Relaxed point defects in RbV4O8 (I4/m)

Each is one defect in a periodic cell, named by the atoms that it adds and removes. Nearby atoms may have rearranged, and its site needn't be the most stable one. Unless it was free, the lattice is the bulk crystal's, which may come from another functional.

One O vacancy (O39Rb5V20, net moment 27 μB), relaxed in r2SCAN:
64
Lattice="0 9.8832 0 -9.8832 0 0 4.9416 -4.9416 7.506" pbc="T T T"
Rb -0.003 0.08 0
O -6.614 0.436 0
V -3.31 1.554 0
O -6.496 3.004 0
V -8.355 3.339 0
O -0.34 3.274 0
O -2.896 3.432 0
O -9.367 6.462 0
V -1.366 6.558 0
O -3.322 6.842 0
V -6.535 8.611 0
O -3.306 9.542 0
O -7.798 8.136 1.361
O -5.334 8.114 1.39
V -3.394 8.236 1.397
O -1.976 1.536 1.5
O -4.595 1.673 1.455
O -8.319 2.033 1.494
V -1.615 3.462 1.51
O -8.202 4.595 1.496
Rb -4.899 4.903 1.515
O -1.558 5.294 1.538
O -1.499 7.832 1.485
V -6.422 1.713 1.566
V -8.484 6.41 1.756
O -3.312 -0.415 2.933
V -3.247 1.475 2.94
V -6.522 -1.529 2.951
Rb 0.015 -0.042 2.991
O -6.595 0.36 2.967
O -6.506 2.961 3.031
O -0.339 3.293 3.029
O -2.884 3.396 3.023
V 1.466 3.351 3.021
O -6.967 6.449 3.007
V -1.666 6.547 3.016
O -3.448 6.926 2.98
O 0.31 6.609 3.124
O -4.632 1.667 4.382
O -1.564 -1.98 4.475
O -5.28 -1.648 4.477
V -3.476 -1.591 4.485
O 2.057 -1.546 4.483
O -2.025 1.508 4.499
V -6.608 1.605 4.49
O 1.494 1.985 4.526
Rb -4.926 4.9 4.515
O -1.653 5.301 4.539
V -1.58 3.413 4.555
O 1.629 4.527 4.573
V 1.694 6.417 4.566
V -3.542 1.468 5.75
V -1.48 -3.229 5.94
O 2.966 -3.406 6.006
O -3.378 -2.909 6.012
V 3.326 -1.479 5.996
O -3.26 -0.347 6.01
Rb 0.043 -0.038 5.991
O 3.384 0.352 5.968
O 3.443 2.89 6.021
O 0.347 -3.269 6.051
O -2.856 3.195 6.145
O -0.393 3.173 6.116
V 1.548 3.294 6.109
